Relaxed structures: C2/m BaBiO3(001) on P63/mmc MoTe2(0001)

2 cells of BaBiO3(001) on 6 of MoTe2(0001), with [010] along [1-100]; the film is strained by +0.2% and +0.1% in the plane and +0.0% along its normal. The learned potential PET-MAD placed the film on the substrate, for up to three pairs of terminations. DFT then relaxed up to 6 Å on each side of the interface, with the rest of the substrate held and the rest of the film rigid, and the same atoms of each slab alone.

The interface (20 Ba, 20 Bi, 24 Mo, 60 O and 48 Te atoms), relaxed in r2SCAN+rVV10:
172
Lattice="0 6.1415 0 -10.6375 0 0 0 0 67.2" pbc="T T F"
Te -8.87 1.024 7.474
Te -5.324 1.024 7.474
Te -1.778 1.024 7.474
Te -7.097 4.094 7.474
Te -3.551 4.094 7.474
Te -0.005 4.094 7.474
Mo -7.099 2.048 9.264
Mo -3.553 2.048 9.264
Mo -0.007 2.048 9.264
Mo -8.871 5.119 9.264
Mo -5.326 5.119 9.264
Mo -1.78 5.119 9.264
Te -8.87 1.024 11.057
Te -5.325 1.024 11.057
Te -1.779 1.024 11.057
Te -7.098 4.094 11.057
Te -3.552 4.094 11.057
Te -0.006 4.094 11.057
Te -7.092 2.047 14.535
Te -3.546 2.047 14.535
Te 0 2.047 14.535
Te -8.865 5.118 14.535
Te -5.319 5.118 14.535
Te -1.773 5.118 14.535
Mo -8.865 1.024 16.331
Mo -5.319 1.024 16.331
Mo -1.773 1.024 16.331
Mo -7.092 4.094 16.331
Mo -3.546 4.094 16.331
Mo 0 4.094 16.331
Te -7.092 2.047 18.126
Te -3.546 2.047 18.126
Te 0 2.047 18.126
Te -8.865 5.118 18.126
Te -5.319 5.118 18.126
Te -1.773 5.118 18.126
Te -8.865 1.024 21.655
Te -5.319 1.024 21.655
Te -1.773 1.024 21.655
Te -7.092 4.094 21.655
Te -3.546 4.094 21.655
Te 0 4.094 21.655
Mo -7.092 2.047 23.45
Mo -3.546 2.047 23.45
Mo 0 2.047 23.45
Mo -8.865 5.118 23.45
Mo -5.319 5.118 23.45
Mo -1.773 5.118 23.45
Te -8.865 1.024 25.246
Te -5.319 1.024 25.246
Te -1.773 1.024 25.246
Te -7.092 4.094 25.246
Te -3.546 4.094 25.246
Te 0 4.094 25.246
Te -10.624 2.039 28.72
Te -7.111 2.033 28.722
Te -3.561 2.042 28.723
Te -8.873 5.111 28.733
Te -5.333 5.104 28.727
Te -1.776 5.099 28.727
Mo -8.868 1.011 30.54
Mo -5.347 1.016 30.515
Mo -1.763 1.024 30.494
Mo -10.633 4.072 30.527
Mo -7.11 4.071 30.517
Mo -3.56 4.089 30.527
Te -7.098 2.036 32.343
Te -3.551 2.009 32.283
Te -0.006 2.034 32.33
Te -8.87 5.1 32.333
Te -5.354 5.117 32.3
Te -1.763 5.132 32.284
Bi -3.425 4.004 35.147
O -6.309 0.42 35.589
O -1.436 3.779 35.623
Ba -1.18 0.886 36.063
Ba -7.35 4.079 36.057
O -9.543 2.419 36.344
O -9.602 5.474 36.35
O -3.902 2.416 36.389
O -3.625 5.532 36.533
Bi -5.198 0.83 37.209
Bi -10.568 3.917 37.28
O -6.436 2.363 38.051
O -1.031 2.414 38.346
O -1.084 5.348 38.335
O -6.346 5.486 38.291
Ba -8.756 0.867 38.419
Ba -3.417 3.859 38.666
O -9.112 3.948 38.845
O -3.906 0.949 38.858
Bi -7.061 3.898 39.738
Bi -1.722 0.809 39.789
O -10.282 0.794 40.726
O -4.963 3.865 40.726
Ba -5.32 0.804 41.084
Ba -0.001 3.874 41.084
O -7.741 2.297 41.302
O -2.435 2.385 41.291
O -2.423 5.368 41.302
O -7.754 5.456 41.291
Bi -8.866 0.802 42.308
Bi -3.547 3.873 42.308
O -9.983 2.285 43.324
O -4.66 2.369 43.315
O -9.979 5.44 43.315
O -4.664 5.356 43.324
Ba -1.775 0.801 43.534
Ba -7.094 3.872 43.534
O -7.451 0.812 43.891
O -2.132 3.883 43.891
Bi -5.346 0.802 44.833
Bi -0.027 3.873 44.833
O -3.238 0.794 45.775
O -8.557 3.865 45.775
Ba -8.914 0.804 46.133
Ba -3.595 3.874 46.133
O -6.029 2.385 46.34
O -0.711 5.456 46.34
O -0.698 2.297 46.352
O -6.017 5.368 46.352
Bi -1.823 0.802 47.358
Bi -7.142 3.873 47.358
O -2.939 2.285 48.373
O -8.254 2.369 48.364
O -8.258 5.356 48.373
O -2.935 5.44 48.364
Ba -5.369 0.801 48.584
Ba -0.05 3.872 48.584
O -0.408 0.812 48.941
O -5.727 3.883 48.941
Bi -8.94 0.802 49.882
Bi -3.621 3.873 49.882
O -6.833 0.794 50.825
O -1.514 3.865 50.825
Ba -1.871 0.804 51.183
Ba -7.19 3.874 51.183
O -4.292 2.297 51.401
O -9.624 2.385 51.39
O -9.611 5.368 51.401
O -4.305 5.456 51.39
Bi -5.417 0.802 52.407
Bi -0.098 3.873 52.407
O -6.534 2.285 53.423
O -1.211 2.369 53.414
O -6.53 5.44 53.414
O -1.215 5.356 53.423
Ba -8.963 0.801 53.633
Ba -3.645 3.872 53.633
O -4.002 0.812 53.99
O -9.321 3.883 53.99
Bi -1.926 0.8 54.917
Bi -7.219 3.875 54.964
O -10.386 0.78 55.941
O -5.139 3.85 55.871
Ba -0.147 3.868 56.137
Ba -5.564 0.809 56.348
O -2.515 2.409 56.424
O -2.52 5.321 56.416
O -7.94 2.35 56.529
O -7.905 5.409 56.53
Bi -3.676 3.868 57.426
Bi -9.057 0.799 57.534
O -10.474 2.301 58.409
O -4.679 2.352 58.368
O -10.407 5.384 58.407
O -4.694 5.383 58.352
Ba -2.448 0.789 58.626
Ba -6.904 3.869 58.631
O -7.733 0.825 59.016
O -2.195 3.893 59.147
Bi -0.235 3.854 59.722

The strained slab of C2/m BaBiO3(001) alone (20 Ba, 20 Bi and 60 O atoms), relaxed in r2SCAN+rVV10:
100
Lattice="0 6.1415 0 -10.6375 0 0 0 0 38.4" pbc="T T F"
Bi -3.48 4.08 6.847
O -6.537 0.427 7.567
O -1.637 3.59 7.61
Ba -1.134 0.853 7.939
Ba -7.296 3.933 8
O -4.57 2.849 8.093
O -9.673 5.416 8.141
O -3.612 5.729 8.097
O -9.566 2.378 8.238
Bi -5.258 0.847 9.034
Bi -10.589 3.891 9.147
O -6.532 2.225 10.08
O -6.142 5.372 10.152
O -1.117 5.35 10.163
Ba -8.763 0.771 10.264
O -1.017 2.426 10.257
Ba -3.482 3.92 10.401
O -3.841 1.078 10.539
O -9.1 4.017 10.667
Bi -1.718 0.826 11.645
Bi -7.052 3.866 11.615
O -10.28 0.797 12.568
O -4.962 3.868 12.568
Ba -5.319 0.806 12.926
Ba 0 3.877 12.926
O -7.74 2.3 13.145
O -2.434 2.388 13.133
O -2.421 5.37 13.145
O -7.753 5.458 13.133
Bi -8.865 0.804 14.15
Bi -3.546 3.875 14.15
O -9.981 2.288 15.166
O -4.658 2.372 15.157
O -9.977 5.442 15.157
O -4.663 5.359 15.166
Ba -1.773 0.804 15.376
Ba -7.092 3.874 15.376
O -7.45 0.815 15.733
O -2.131 3.886 15.733
Bi -5.344 0.805 16.675
Bi -0.026 3.876 16.675
O -3.237 0.797 17.618
O -8.556 3.868 17.618
Ba -8.913 0.806 17.976
Ba -3.594 3.877 17.976
O -0.697 2.3 18.194
O -6.028 2.388 18.183
O -6.016 5.37 18.194
O -0.709 5.458 18.183
Bi -1.821 0.804 19.2
Bi -7.14 3.875 19.2
O -2.938 2.288 20.216
O -8.253 2.372 20.207
O -8.257 5.359 20.216
O -2.934 5.442 20.207
Ba -5.368 0.804 20.426
Ba -0.049 3.874 20.426
O -0.406 0.815 20.783
O -5.725 3.886 20.783
Bi -8.939 0.805 21.725
Bi -3.62 3.876 21.725
O -6.831 0.797 22.667
O -1.513 3.868 22.667
Ba -1.87 0.806 23.026
Ba -7.188 3.877 23.026
O -4.291 2.3 23.244
O -9.622 2.388 23.233
O -9.61 5.37 23.244
O -4.304 5.458 23.233
Bi -5.416 0.804 24.25
Bi -0.097 3.875 24.25
O -6.532 2.288 25.265
O -1.21 2.372 25.256
O -6.528 5.442 25.256
O -1.214 5.359 25.265
Ba -8.962 0.804 25.476
Ba -3.643 3.874 25.476
O -4.001 0.815 25.833
O -9.319 3.886 25.833
Bi -1.925 0.802 26.759
Bi -7.218 3.877 26.806
O -5.137 3.852 27.713
O -10.384 0.782 27.783
Ba -0.145 3.87 27.979
Ba -5.562 0.811 28.191
O -2.513 2.412 28.267
O -2.518 5.324 28.259
O -7.939 2.353 28.371
O -7.904 5.412 28.373
Bi -3.675 3.87 29.268
Bi -9.056 0.802 29.376
O -4.677 2.354 30.211
O -10.406 5.386 30.25
O -4.692 5.385 30.194
O -10.472 2.304 30.251
Ba -2.447 0.791 30.469
Ba -6.903 3.871 30.474
O -7.731 0.828 30.858
O -2.193 3.896 30.99
Bi -0.233 3.856 31.564
